Relaxed point defects in CuIn3P2Te2 (P-4m2)

Each is one defect in a periodic cell, named by the atoms that it adds and removes. Nearby atoms may have rearranged, and its site needn't be the most stable one. Unless it was free, the lattice is the bulk crystal's, which may come from another functional.

One interstitial Te atom (Cu6In18P12Te13, charge -1, atomic moments summing to 0.7 μB), loosely relaxed in r2SCAN+rVV10:
49
Lattice="-8.5248 4.2624 0 -8.5248 -8.5248 0 4.2624 0 12.1367" pbc="T T T"
Cu -8.372 0.112 0.028
Cu -4.406 0.173 0.025
Te -6.382 -1.353 0.987
Te -6.4 1.624 1.022
Te -6.345 -4.321 1.296
Te -10.644 -4.124 1.346
Te -14.941 -3.935 1.3
Te -10.573 0.133 1.371
Te -2.203 0.142 1.363
In -6.394 -6.258 3.234
In -10.679 -6.245 3.155
In -10.639 -2.01 3.16
In -2.129 -1.99 3.163
In -6.403 -1.28 3.726
In -6.407 1.495 3.752
P -8.567 -6.279 4.592
P -12.75 -2.002 4.597
P -8.622 -2.042 4.701
P -4.166 -2.01 4.68
P -8.632 2.272 4.701
P -4.176 2.277 4.692
In -8.598 -4.19 6.044
In -4.218 -4.154 6.024
In -12.726 -4.103 6.038
In -0.041 0.153 6.046
In -8.666 0.115 6.113
In -4.102 0.129 6.113
P -6.405 -4.132 7.338
P -6.382 0.127 7.348
P 2.145 0.16 7.356
P -10.664 -4.153 7.542
P -2.201 -4.162 7.587
P -2.066 0.131 7.611
In -6.416 -2 8.737
In -6.385 2.268 8.716
In -6.375 -6.235 8.757
In -10.661 -2.039 8.974
In -2.13 -2.026 8.979
In -2.14 2.273 8.992
Te -4.345 -6.283 10.638
Te -8.416 -6.205 10.633
Te -8.445 -1.972 10.62
Te -4.373 -2.03 10.615
Te 0.116 -1.992 10.612
Te -4.387 2.256 10.638
Cu -4.336 -8.368 12.077
Cu -4.25 -4.176 12.068
Cu -8.511 -4.054 12.075
Cu 0.097 -4.135 12.066

One interstitial In atom (Cu6In19P12Te12, charge +3), relaxed in r2SCAN+rVV10:
49
Lattice="-8.5248 4.2624 0 -8.5248 -8.5248 0 4.2624 0 12.1367" pbc="T T T"
Cu -8.521 -0.002 0.033
In -8.498 -6.383 1.439
Te -14.795 -4.259 1.421
Te -10.736 -4.25 1.409
Te -6.273 -4.303 1.406
Te -10.671 0.013 1.38
Te -6.378 0.006 1.395
Te -2.208 0.047 1.401
In -2.113 -2.155 3.22
In -10.54 -2.069 3.212
In -6.372 -2.093 3.223
In -6.464 2.093 3.224
In -10.895 -6.367 3.352
In -6.104 -6.415 3.363
P -8.496 -6.415 4.503
P -8.463 -2.116 4.635
P -4.244 -2.129 4.605
P -8.55 2.127 4.635
P -12.589 -2.137 4.745
P -4.411 2.123 4.747
In -8.493 -4.279 5.99
In -0.017 -0.004 6.041
In -4.198 -4.217 6.092
In -4.272 -0.055 6.113
In -8.478 0.012 6.087
In -12.776 -4.267 6.158
P -6.378 -4.262 7.426
P -10.597 -4.299 7.46
P -2.077 -4.227 7.498
P -6.378 -0.006 7.541
P -2.13 0.007 7.495
P 2.102 -0.009 7.481
In -6.493 -6.383 8.82
In -10.515 -2.138 8.809
In -6.361 -2.167 8.9
In -2.095 -2.114 8.939
In -6.388 2.138 8.944
In -2.139 2.133 8.918
Te -4.242 -6.384 10.493
Te -8.526 -6.416 10.694
Te -8.487 -2.155 10.685
Te -4.248 -2.12 10.738
Te 0.015 -2.133 10.748
Te -4.249 2.135 10.756
Cu -8.512 -4.287 12.007
Cu -8.469 -0.036 12.04
Cu -4.257 -4.282 12.06
Cu -12.762 -4.216 12.066
Cu -0.042 0.008 12.079

One interstitial In atom (Cu6In19P12Te12, charge +1), relaxed in r2SCAN+rVV10:
49
Lattice="-8.5248 4.2624 0 -8.5248 -8.5248 0 4.2624 0 12.1367" pbc="T T T"
Cu -8.523 -0.003 0.023
In -8.519 -6.376 1.419
Te -14.819 -4.326 1.428
Te -10.768 -4.198 1.431
Te -6.294 -4.164 1.419
Te -2.217 -0.076 1.428
Te -10.655 0.004 1.403
Te -6.392 0.018 1.404
In -10.607 -2.072 3.23
In -6.367 -2.059 3.241
In -6.43 2.092 3.241
In -10.796 -6.41 3.32
In -6.25 -6.38 3.304
In -2.146 -2.187 3.25
P -8.518 -6.419 4.65
P -8.497 -2.127 4.638
P -8.548 2.13 4.644
P -12.693 -2.126 4.706
P -4.262 -2.129 4.665
P -4.355 2.111 4.722
In -8.523 -4.272 6.046
In -12.779 -4.265 6.114
In -4.257 -4.242 6.107
In -8.514 0.005 6.067
In -4.274 -0.032 6.134
In -0.017 -0.009 6.089
P -10.636 -4.277 7.489
P -6.414 -4.247 7.479
P -2.112 -4.234 7.487
P -6.415 -0.01 7.522
P -2.135 0.006 7.523
P 2.123 -0.021 7.479
In -6.482 -6.396 8.833
In -10.578 -2.119 8.848
In -6.411 -2.14 8.932
In -2.119 -2.125 8.934
In -6.399 2.131 8.925
In -2.133 2.136 8.935
Te -4.279 -6.378 10.527
Te -8.519 -6.432 10.714
Te -8.537 -2.134 10.724
Te -4.267 -2.093 10.712
Te 0.005 -2.14 10.718
Te -4.266 2.1 10.721
Cu -8.533 -4.29 12.036
Cu -4.284 -4.19 12.098
Cu -8.482 -0.001 12.101
Cu -0.033 -0.024 12.113
Cu -4.251 4.217 12.089

One interstitial In atom (Cu6In19P12Te12, charge +2, atomic moments summing to 0.7 μB), relaxed in r2SCAN+rVV10:
49
Lattice="-8.5248 4.2624 0 -8.5248 -8.5248 0 4.2624 0 12.1367" pbc="T T T"
Cu -8.515 -0.002 0.016
In -8.5 -6.38 1.428
Te -14.8 -4.289 1.423
Te -10.74 -4.229 1.406
Te -6.284 -4.234 1.412
Te -10.653 0.009 1.385
Te -6.379 0.011 1.39
Te -2.204 -0.014 1.415
In -2.121 -2.172 3.229
In -10.552 -2.073 3.21
In -6.359 -2.074 3.225
In -6.449 2.089 3.224
In -10.859 -6.388 3.33
In -6.144 -6.396 3.331
P -8.499 -6.416 4.546
P -8.465 -2.121 4.632
P -4.243 -2.128 4.63
P -8.544 2.13 4.637
P -12.614 -2.132 4.724
P -4.39 2.12 4.732
In -8.497 -4.283 6.002
In -0.005 0.004 6.049
In -12.767 -4.264 6.136
In -4.214 -4.229 6.096
In -8.485 0.009 6.072
In -4.265 -0.041 6.119
P -6.387 -4.257 7.444
P -10.602 -4.291 7.467
P -2.082 -4.229 7.49
P -6.388 -0.007 7.528
P -2.121 0.011 7.497
P 2.12 -0.009 7.474
In -6.481 -6.387 8.826
In -10.535 -2.131 8.822
In -6.377 -2.155 8.908
In -2.09 -2.114 8.929
In -6.389 2.138 8.928
In -2.125 2.134 8.922
Te -4.249 -6.389 10.507
Te -8.515 -6.427 10.703
Te -8.503 -2.142 10.7
Te -4.243 -2.102 10.711
Te 0.019 -2.143 10.731
Te -4.249 2.116 10.725
Cu -8.518 -4.287 12.016
Cu -12.764 -4.263 12.073
Cu -4.256 -4.242 12.061
Cu -8.473 -0.024 12.072
Cu -0.027 -0.012 12.092

P in place of one Cu atom (Cu5In18P13Te12, charge +2), relaxed in r2SCAN+rVV10:
48
Lattice="-8.5248 4.2624 0 -8.5248 -8.5248 0 4.2624 0 12.1367" pbc="T T T"
Cu -12.784 -0.007 0.006
Cu -8.578 -4.09 0.182
Cu -8.475 -0.198 0.174
Te -14.861 -4.232 1.41
Te -10.77 -4.226 1.423
Te -6.385 -4.224 1.411
Te -10.664 -0.015 1.411
Te -6.284 -0.022 1.412
Te -2.174 0.019 1.405
In -2.109 -2.198 3.243
In -10.675 -2.112 3.244
In -6.38 -2.128 3.248
In -6.412 2.074 3.219
In -10.64 -6.31 3.251
In -6.423 -6.29 3.258
P -12.811 -2.134 4.638
P -8.531 -2.14 4.626
P -4.245 -2.13 4.633
P -8.515 2.141 4.634
P -4.273 2.133 4.609
P -8.534 -6.394 4.662
In -12.797 -4.267 6.062
In -4.262 -4.261 6.071
In -8.542 -4.248 6.088
In -8.526 -0.011 6.052
In -4.259 0.001 6.06
In 0.018 -0.006 6.094
P -10.686 -4.26 7.512
P -6.402 -4.253 7.481
P -2.127 -4.257 7.474
P -6.398 -0.01 7.465
P -2.129 -0.009 7.476
P 2.153 -0.014 7.524
In -6.4 -6.378 8.892
In -10.629 -2.111 8.902
In -6.41 -2.126 8.903
In -2.129 -2.134 8.907
In -6.42 2.094 8.909
In -2.12 2.114 8.89
Te -8.522 -6.401 10.686
Te -4.262 -6.087 10.73
Te -0.006 -2.167 10.713
Te -8.525 -2.111 10.716
Te -4.272 -2.146 10.685
Te -4.255 1.794 10.714
Cu -8.551 -4.27 12.029
Cu 0.029 -0.015 12.027
P -12.783 -4.27 12.065

P in place of one Cu atom (Cu5In18P13Te12, charge +1, atomic moments summing to 0.5 μB), relaxed in r2SCAN+rVV10:
48
Lattice="-8.5248 4.2624 0 -8.5248 -8.5248 0 4.2624 0 12.1367" pbc="T T T"
Cu -4.114 -0.031 0.044
Cu -8.565 -4.074 0.226
Cu -8.476 -0.206 0.226
Te -14.845 -4.23 1.372
Te -6.364 -4.226 1.432
Te -10.676 -0.012 1.439
Te -6.272 -0.025 1.43
Te -1.952 0.007 1.374
Te -10.746 -4.247 1.459
In -10.696 -6.417 3.219
In -2.161 -2.107 3.206
In -6.447 2.101 3.212
In -6.476 -6.329 3.251
In -10.717 -2.119 3.257
In -6.405 -2.123 3.267
P -8.567 -2.137 4.634
P -8.552 2.146 4.621
P -4.311 2.139 4.62
P -8.583 -6.393 4.666
P -12.854 -2.14 4.651
P -4.272 -2.126 4.651
In -8.542 0.007 6.037
In -12.81 -4.27 6.08
In -4.286 -4.261 6.077
In -8.573 -4.25 6.093
In -4.279 0.009 6.069
In 0.017 -0.01 6.089
P -10.704 -4.261 7.54
P -6.43 -4.247 7.484
P -2.133 -4.24 7.466
P -6.425 -0.004 7.468
P -2.132 -0.016 7.47
P 2.141 -0.01 7.546
In -6.435 -6.366 8.915
In -10.646 -2.087 8.901
In -6.427 -2.118 8.91
In -2.143 -2.128 8.925
In -6.443 2.091 8.93
In -2.115 2.092 8.911
Te -8.533 -6.441 10.74
Te -4.269 -6 10.683
Te -8.541 -2.123 10.718
Te -4.295 -2.143 10.704
Te -0.021 -2.141 10.742
Te -4.264 1.72 10.68
P -12.384 -4.259 11.614
Cu -8.504 -4.279 12.05
Cu -8.512 -0.009 12.127

P in place of one In atom (Cu6In17P13Te12, charge +2), relaxed in r2SCAN+rVV10:
48
Lattice="-8.5248 4.2624 0 -8.5248 -8.5248 0 4.2624 0 12.1367" pbc="T T T"
Cu -12.72 -4.268 0.044
Cu -4.267 -4.286 0.129
Cu -4.328 -0.007 0.05
Te -14.908 -4.257 1.362
Te -10.576 -4.279 1.422
Te -6.462 -4.291 1.433
Te -2.134 -0.004 1.359
Te -10.613 0.029 1.457
Te -6.467 0.04 1.45
In -10.621 -6.447 3.207
In -6.397 -6.449 3.222
In -10.634 -2.139 3.214
In -6.411 -2.133 3.207
In -2.12 -2.064 3.233
In -6.386 2.205 3.221
P -12.791 -2.121 4.623
P -4.261 -2.147 4.624
P -4.244 2.126 4.618
P -8.521 -2.136 4.652
P -8.52 -6.642 4.797
P -8.51 2.37 4.8
In -12.856 -4.257 6.008
In -4.19 -0.013 6.011
In -8.573 -4.28 6.108
In -4.259 -4.266 6.076
In -8.482 0.01 6.111
P 0.005 -0.01 6.072
P -1.845 -0.01 7.338
P 1.843 -0.02 7.346
P -6.42 -4.254 7.479
P -2.108 -4.279 7.492
P -10.738 -4.247 7.487
P -6.322 -0.013 7.487
In -6.507 -6.371 8.899
In -2.03 -2.163 8.908
In -6.403 -2.138 8.944
In -6.502 2.089 8.923
In -2.061 2.155 8.888
In -10.634 -2.129 8.968
Te -4.272 2.128 10.614
Te -4.324 -6.437 10.66
Te -4.212 -2.094 10.681
Te -8.553 -6.405 10.772
Te -0.021 -2.163 10.816
Te -8.501 -2.122 10.78
Cu -4.25 -4.262 12.035
Cu -4.288 0.023 12.094
Cu -4.251 4.23 12.094

P in place of one In atom (Cu6In17P13Te12, charge +1, atomic moments summing to 0.5 μB), loosely relaxed in r2SCAN+rVV10:
48
Lattice="-8.5248 4.2624 0 -8.5248 -8.5248 0 4.2624 0 12.1367" pbc="T T T"
Cu -12.762 -4.278 0.057
Cu -4.266 -4.284 0.064
Cu -4.277 0.003 0.053
Te -14.93 -4.266 1.414
Te -10.607 -4.281 1.42
Te -6.429 -4.295 1.421
Te -10.635 0.021 1.43
Te -6.436 0.031 1.421
Te -2.111 -0.009 1.417
In -10.601 -6.417 3.247
In -10.651 -2.135 3.204
In -6.386 -2.135 3.194
In -6.432 -6.419 3.258
In -2.075 -2.116 3.263
In -6.417 2.152 3.252
P -4.245 -2.153 4.625
P -12.797 -2.118 4.628
P -8.518 -2.141 4.612
P -4.25 2.126 4.624
P -8.525 -6.487 4.832
P -8.503 2.21 4.827
In -12.877 -4.257 6.02
In -4.171 -0.014 6.023
P 0.002 0.005 6.012
In -4.258 -4.266 6.092
In -8.578 -4.22 6.083
In -8.474 -0.054 6.072
P -1.844 0.002 7.344
P 1.841 -0.002 7.346
P -2.097 -4.29 7.493
P -10.745 -4.234 7.487
P -6.425 -4.236 7.486
P -6.314 -0.026 7.482
In -6.511 -6.368 8.884
In -2.032 -2.153 8.887
In -6.496 2.103 8.881
In -2.071 2.153 8.878
In -10.664 -2.13 8.97
In -6.389 -2.132 8.954
Te -4.281 2.133 10.611
Te -4.34 -6.426 10.674
Te -4.202 -2.103 10.686
Te -8.557 -6.401 10.765
Te -8.515 -2.144 10.766
Te -0.007 -2.142 10.787
Cu -4.251 -4.263 12.068
Cu -4.283 0.028 12.095
Cu -4.252 4.232 12.104

Te in place of one P atom (Cu6In18P11Te13, charge +1), relaxed in r2SCAN+rVV10:
48
Lattice="-8.5248 4.2624 0 -8.5248 -8.5248 0 4.2624 0 12.1367" pbc="T T T"
Cu -8.521 -0.009 0.029
Te -6.382 -4.204 1.345
Te -2.139 -0.04 1.343
Te -14.911 -4.305 1.357
Te -10.66 -4.206 1.357
Te -10.662 0.006 1.398
Te -6.384 0.008 1.402
In -10.949 -6.391 3.008
In -6.089 -6.381 3.009
In -10.601 -2.111 3.208
In -6.361 -2.115 3.203
In -2.155 -2.131 3.198
In -6.437 2.126 3.21
Te -8.521 -6.398 4.561
P -8.487 -2.097 4.623
P -4.259 -2.13 4.634
P -8.559 2.093 4.621
P -12.706 -2.126 4.653
P -4.335 2.122 4.654
In -12.782 -4.265 6.066
In -4.25 -4.244 6.074
In -8.519 -0.001 6.086
In -4.273 -0.019 6.08
In -8.52 -4.058 6.227
In -0.005 -0.212 6.227
P -10.684 -4.253 7.536
P -6.36 -4.25 7.534
P -2.131 -4.259 7.501
P -6.393 -0.002 7.51
P -2.167 -0.013 7.537
P 2.162 -0.015 7.528
In -6.403 -6.397 8.94
In -10.681 -2.106 8.948
In -2.154 -2.153 8.959
In -6.381 -2.114 8.961
In -6.365 2.113 8.956
In -2.126 2.129 8.952
Te -8.521 -6.411 10.732
Te -4.279 -6.402 10.732
Te -8.537 -2.141 10.718
Te 0.002 -2.147 10.708
Te -4.247 2.107 10.749
Te -4.267 -2.127 10.763
Cu -8.524 -4.275 12.102
Cu -4.263 -4.275 12.119
Cu -8.504 -0.008 12.108
Cu -0.015 -0.026 12.111
Cu -4.255 4.254 12.11

Te in place of one Cu atom (Cu5In18P12Te13, charge +3), relaxed in r2SCAN+rVV10:
48
Lattice="-8.5248 4.2624 0 -8.5248 -8.5248 0 4.2624 0 12.1367" pbc="T T T"
Cu -12.783 -0.022 0.001
Te -0.011 -0.011 0.03
Cu -8.529 -3.985 0.209
Cu -8.527 -0.287 0.207
Te -10.703 -4.235 1.449
Te -6.356 -4.221 1.429
Te -10.692 -0.022 1.435
Te -6.357 -0.027 1.45
Te -14.553 -4.234 1.49
Te -2.498 0.013 1.488
In -10.66 -6.32 3.29
In -6.402 -6.28 3.284
In -2.132 -2.208 3.275
In -10.693 -2.11 3.274
In -6.376 -2.144 3.286
In -6.377 2.081 3.255
P -8.53 -6.409 4.648
P -8.542 -2.143 4.622
P -8.509 2.168 4.609
P -12.81 -2.127 4.674
P -4.252 -2.141 4.668
P -4.267 2.131 4.66
In -8.52 0.005 6.004
In -12.805 -4.261 6.084
In -8.567 -4.254 6.068
In -4.267 -4.262 6.098
In -4.245 -0.009 6.078
In 0.042 -0.003 6.093
P -2.103 -4.247 7.442
P -6.41 -0.002 7.433
P -10.693 -4.252 7.519
P -6.432 -4.256 7.454
P -2.103 -0.007 7.46
P 2.159 -0.014 7.544
In -6.449 -2.121 8.838
In -6.409 -6.365 8.869
In -10.598 -2.089 8.872
In -2.084 -2.134 8.858
In -6.436 2.081 8.891
In -2.111 2.114 8.863
Te -4.251 -5.874 10.643
Te -4.271 -2.135 10.598
Te -8.523 -6.411 10.668
Te -0.01 -2.195 10.706
Te -8.509 -2.106 10.701
Te -4.255 1.609 10.651
Cu -8.388 -4.273 11.96
Cu -0.152 -0.031 11.961

Te in place of one Cu atom (Cu5In18P12Te13, charge +1), relaxed in r2SCAN+rVV10:
48
Lattice="-8.5248 4.2624 0 -8.5248 -8.5248 0 4.2624 0 12.1367" pbc="T T T"
Cu -4.114 -0.04 0.109
Cu -8.538 -3.928 0.344
Cu -8.521 -0.271 0.361
Te -14.729 -4.235 1.326
Te -10.704 -4.279 1.526
Te -6.333 -4.211 1.464
Te -10.732 -0.011 1.489
Te -6.29 -0.044 1.453
Te -1.998 -0.028 1.493
In -6.516 -6.347 3.23
In -6.485 2.106 3.19
In -10.744 -6.477 3.272
In -10.765 -2.124 3.282
In -6.413 -2.12 3.306
In -2.235 -2.102 3.271
P -8.596 -2.126 4.617
P -4.364 2.143 4.632
P -8.568 2.162 4.606
P -8.599 -6.411 4.668
P -12.906 -2.156 4.66
P -4.316 -2.146 4.722
In -8.59 -4.245 6.047
In -8.542 0.027 5.998
In -12.833 -4.279 6.09
In -4.306 -4.29 6.113
In -4.284 0.018 6.089
In 0.047 -0.021 6.1
P -2.112 -4.252 7.438
P -6.449 0.008 7.448
P -2.109 -0.023 7.45
P -10.702 -4.278 7.504
P -6.477 -4.25 7.464
P 2.155 -0.009 7.596
In -6.434 -6.338 8.932
In -10.611 -2.117 8.878
In -6.451 -2.112 8.858
In -2.119 -2.139 8.899
In -2.074 2.089 8.904
In -6.441 2.071 8.954
Te -4.234 -5.647 10.562
Te -4.235 1.479 10.616
Te -8.515 -2.133 10.714
Te -4.312 -2.097 10.666
Te -8.512 -6.467 10.771
Te -0.026 -2.131 10.764
Te -12.233 -4.207 11.216
Cu -8.358 -4.289 12.03
Cu -8.516 -0.016 12.107

Te in place of one In atom (Cu6In17P12Te13, charge +1), relaxed in r2SCAN+rVV10:
48
Lattice="-8.5248 4.2624 0 -8.5248 -8.5248 0 4.2624 0 12.1367" pbc="T T T"
Cu -8.531 -0.014 0.028
Cu -4.228 -0.002 0.038
Te -14.899 -4.438 1.239
Te -6.391 -4.089 1.259
Te -10.642 -4.26 1.384
Te -10.672 0.01 1.4
Te -6.384 -0.006 1.378
Te -2.092 0 1.406
In -10.653 -6.388 3.184
In -10.658 -2.128 3.177
In -6.405 -2.111 3.219
In -2.13 -2.13 3.21
In -6.381 2.114 3.197
Te -6.395 -6.4 3.34
P -8.55 -2.118 4.626
P -4.267 -2.124 4.622
P -8.518 2.133 4.614
P -4.249 2.125 4.618
P -8.6 -6.377 4.768
P -12.705 -2.121 4.768
In -12.783 -4.316 6.104
In -8.543 -4.193 6.125
In -4.256 -4.194 6.124
In -0.007 -0.058 6.116
In -8.527 0.016 6.061
In -4.262 -0.001 6.063
P -10.67 -4.268 7.536
P -2.115 -4.25 7.515
P -6.401 -4.249 7.506
P -6.398 0.001 7.477
P -2.148 -0.021 7.511
P 2.133 -0.009 7.502
In -6.406 -6.393 8.909
In -10.671 -2.122 8.937
In -6.397 -2.114 8.915
In -6.398 2.116 8.916
In -2.139 2.108 8.939
In -2.132 -2.134 8.952
Te -8.518 -6.435 10.723
Te -4.288 -6.403 10.716
Te -8.519 -2.138 10.714
Te -4.282 -2.109 10.724
Te 0.011 -2.106 10.731
Te -4.282 2.087 10.727
Cu -8.497 -4.291 12.088
Cu -4.254 -4.255 12.089
Cu -8.52 0.008 12.094
Cu -4.253 4.233 12.087

Cu in place of one P atom (Cu7In18P11Te12, charge +2), relaxed in r2SCAN+rVV10:
48
Lattice="-8.5248 4.2624 0 -8.5248 -8.5248 0 4.2624 0 12.1367" pbc="T T T"
Cu -8.551 0.002 0.01
Te -14.903 -4.255 1.392
Te -10.667 -4.265 1.4
Te -6.41 -4.27 1.402
Te -10.688 0.01 1.398
Te -6.394 -0.017 1.371
Te -2.114 0.012 1.389
In -10.733 -6.394 3.187
In -6.309 -6.394 3.198
In -10.655 -2.121 3.193
In -6.383 -2.129 3.207
In -2.155 -2.123 3.2
In -6.401 2.112 3.17
Cu -8.538 -6.401 4.577
P -8.528 -2.139 4.612
P -4.268 -2.133 4.631
P -8.53 2.135 4.592
P -4.292 2.123 4.632
P -12.76 -2.128 4.659
In -12.781 -4.273 6.069
In -8.517 -4.227 6.111
In -4.251 -4.249 6.08
In 0.016 -0.069 6.12
In -8.523 0.003 6.081
In -4.264 -0.005 6.063
P -10.658 -4.278 7.508
P -6.381 -4.284 7.505
P -2.121 -4.25 7.511
P -6.392 -0.002 7.492
P -2.139 0.018 7.503
P 2.155 0.009 7.514
In -10.647 -2.121 8.932
In -6.391 -2.129 8.912
In -2.12 -2.121 8.939
In -6.396 2.118 8.926
In -2.137 2.131 8.943
In -6.375 -6.395 8.96
Te -8.522 -6.411 10.734
Te -4.243 -6.397 10.749
Te -8.508 -2.148 10.728
Te -4.274 -2.109 10.727
Te 0.012 -2.135 10.745
Te -4.263 2.125 10.734
Cu -8.521 -4.282 12.103
Cu -4.271 -4.232 12.113
Cu -8.532 -0.018 12.104
Cu 0.006 -0.003 12.127
Cu -4.246 4.25 12.131

Cu in place of one P atom (Cu7In18P11Te12, charge -2), relaxed in r2SCAN+rVV10:
48
Lattice="-8.5248 4.2624 0 -8.5248 -8.5248 0 4.2624 0 12.1367" pbc="T T T"
Cu -12.763 -4.289 0.041
Cu -8.511 0.046 0.038
Cu -8.56 -4.288 0.067
Cu -8.491 4.24 0.05
Te -6.305 -4.096 1.263
Te -2.229 -0.158 1.25
Te -14.899 -4.146 1.447
Te -10.63 -0.096 1.445
Te -6.394 0.127 1.445
Te -10.663 -4.421 1.497
In -6.523 -6.094 3.213
In -2.128 -2.172 3.189
In -6.393 -2.069 3.185
In -10.536 -6.736 3.25
In -10.592 -2.253 3.252
In -6.438 2.263 3.269
P -12.784 -2.113 4.549
Cu -8.524 -6.387 4.606
P -4.262 -2.133 4.625
P -4.268 2.108 4.589
P -8.467 -2.19 4.689
P -8.578 2.195 4.689
In -4.222 -4.294 6.038
In -12.772 -4.249 5.995
In -8.529 0.002 6.046
In -8.249 -4.453 6.114
In -4.313 0.013 6.063
In -0.262 0.197 6.107
P -10.601 -4.291 7.404
P 2.096 0.064 7.387
P -2.123 -4.326 7.495
P -6.423 0.04 7.505
P -6.228 -4.176 7.628
P -2.288 -0.097 7.619
In -6.366 2.234 8.847
In -6.352 -6.395 8.914
In -10.667 -2.219 8.901
In -2.168 2.134 8.875
In -2.214 -2.248 8.972
In -6.352 -2.038 8.99
Te 0.014 -2.15 10.629
Te -8.54 -6.382 10.676
Te -8.53 -2.16 10.726
Te -4.267 2.145 10.711
Te -4.249 -6.418 10.757
Te -4.283 -2.124 10.842
Cu -0.112 -0.018 12.024
Cu -8.411 0.007 12.063

Cu in place of one P atom (Cu7In18P11Te12, charge -4), relaxed in r2SCAN+rVV10:
48
Lattice="-8.5248 4.2624 0 -8.5248 -8.5248 0 4.2624 0 12.1367" pbc="T T T"
Cu -8.537 0.002 0.064
Cu -0.032 -0.028 0.054
Cu -8.553 -4.294 0.179
Te -14.92 -4.257 1.399
Te -10.759 -4.259 1.436
Te -6.352 -4.286 1.448
Te -10.697 0.005 1.426
Te -6.38 0.016 1.421
Te -2.219 0.002 1.38
In -10.593 -2.151 3.247
In -6.393 -2.143 3.209
In -2.18 -2.093 3.207
In -6.51 2.169 3.228
In -10.591 -6.408 3.418
In -6.554 -6.428 3.46
P -12.713 -2.129 4.628
P -4.409 2.137 4.63
Cu -8.593 -6.375 4.737
P -8.474 -2.057 4.663
P -4.287 -2.122 4.664
P -8.616 2.066 4.657
In -0.006 0.08 5.932
In -8.505 -4.327 5.959
In -12.784 -4.257 6.083
In -4.272 -4.289 6.079
In -8.55 0.005 6.123
In -4.302 0.039 6.09
P -10.661 -4.198 7.514
P -6.378 -4.192 7.535
P -2.165 -0.06 7.493
P 2.134 -0.044 7.509
P -2.173 -4.264 7.551
P -6.411 0.001 7.561
In -2.137 2.131 8.816
In -6.411 -6.393 8.851
In -10.784 -2.137 8.978
In -6.355 -2.128 8.993
In -2.256 -2.12 8.958
In -6.325 2.155 8.966
Te -8.548 -6.397 10.665
Te -8.578 -2.119 10.709
Te -0.029 -2.148 10.663
Te -4.368 -6.383 10.81
Te -4.192 2.107 10.757
Te -4.293 -2.17 10.878
Cu -8.569 -4.275 12.087
Cu -0.018 -4.245 12.116
Cu -0.034 -0.016 12.06

Cu in place of one P atom (Cu7In18P11Te12, charge +1, atomic moments summing to 0.6 μB), loosely relaxed in r2SCAN+rVV10:
48
Lattice="-8.5248 4.2624 0 -8.5248 -8.5248 0 4.2624 0 12.1367" pbc="T T T"
Cu -8.548 -4.257 0.015
Cu -4.247 0.007 0.012
Cu -8.496 4.246 0.016
Te -6.357 -4.204 1.321
Te -10.666 -4.321 1.443
Te -14.888 -4.214 1.402
Te -10.638 -0.002 1.4
Te -6.385 0.024 1.395
Te -2.103 0.004 1.412
In -6.358 -6.271 3.182
In -10.619 -2.14 3.188
In -6.367 -2.131 3.187
In -2.137 -2.14 3.21
In -6.423 2.167 3.188
In -10.692 -6.443 3.274
Cu -8.466 -6.428 4.575
P -8.5 -2.154 4.611
P -12.736 -2.122 4.601
P -4.261 -2.137 4.631
P -4.304 2.12 4.639
P -8.541 2.154 4.63
In -12.801 -4.246 6.037
In -8.519 -4.274 6.089
In -4.248 -4.277 6.052
In -8.531 -0.002 6.072
In -4.283 -0.009 6.071
In -0.115 0.026 6.117
P -10.672 -4.291 7.49
P -6.376 -4.293 7.492
P -2.13 -4.277 7.511
P -6.409 0.002 7.493
P 2.108 0.025 7.456
P -2.206 -0.029 7.57
In -6.374 -6.41 8.936
In -10.655 -2.148 8.932
In -6.397 -2.136 8.9
In -2.154 2.124 8.947
In -6.399 2.156 8.891
In -2.14 -2.17 8.974
Te -8.516 -6.408 10.725
Te -4.257 -6.405 10.75
Te -8.506 -2.15 10.725
Te -4.297 -2.144 10.743
Te 0.034 -2.122 10.739
Te -4.278 2.133 10.735
Cu -8.514 -4.285 12.113
Cu -8.468 -0.007 12.095
Cu -4.251 -0.004 12.128

Cu in place of one P atom (Cu7In18P11Te12, charge -1, atomic moments summing to 0.6 μB), relaxed in r2SCAN+rVV10:
48
Lattice="-8.5248 4.2624 0 -8.5248 -8.5248 0 4.2624 0 12.1367" pbc="T T T"
Cu -8.562 -4.309 0.049
Cu -8.483 4.243 0.047
Cu -12.783 -4.286 0.105
Te -6.316 -4.114 1.27
Te -2.18 -0.104 1.324
Te -10.634 -0.083 1.387
Te -6.394 0.127 1.401
Te -10.643 -4.444 1.529
Te -14.925 -4.101 1.503
In -10.576 -2.218 3.206
In -2.146 -2.197 3.173
In -6.367 -2.053 3.155
In -6.455 2.242 3.237
In -6.418 -6.047 3.284
In -10.631 -6.698 3.351
Cu -8.485 -6.422 4.591
P -12.714 -2.101 4.58
P -8.457 -2.134 4.633
P -4.262 -2.134 4.622
P -4.329 2.101 4.635
P -8.588 2.138 4.652
In -8.285 -4.346 6.007
In -12.784 -4.241 6.014
In -0.281 0.091 6.036
In -4.206 -4.278 6.059
In -8.53 0 6.071
In -4.325 -0.011 6.09
P -10.584 -4.316 7.383
P 2.058 0.072 7.369
P -2.113 -4.318 7.526
P -6.431 0.026 7.527
P -6.273 -4.211 7.573
P -2.269 -0.091 7.612
In -6.392 2.239 8.847
In -6.384 -6.398 8.91
In -10.649 -2.233 8.895
In -2.144 2.128 8.888
In -2.181 -2.228 8.998
In -6.378 -2.082 8.973
Te -8.535 -6.362 10.712
Te -4.255 -6.433 10.725
Te -8.532 -2.194 10.736
Te 0.029 -2.124 10.684
Te -4.267 2.165 10.696
Te -4.293 -2.152 10.813
Cu -8.44 -0.016 12.042
Cu -4.244 0.034 12.115
Cu -0.048 0.014 12.077
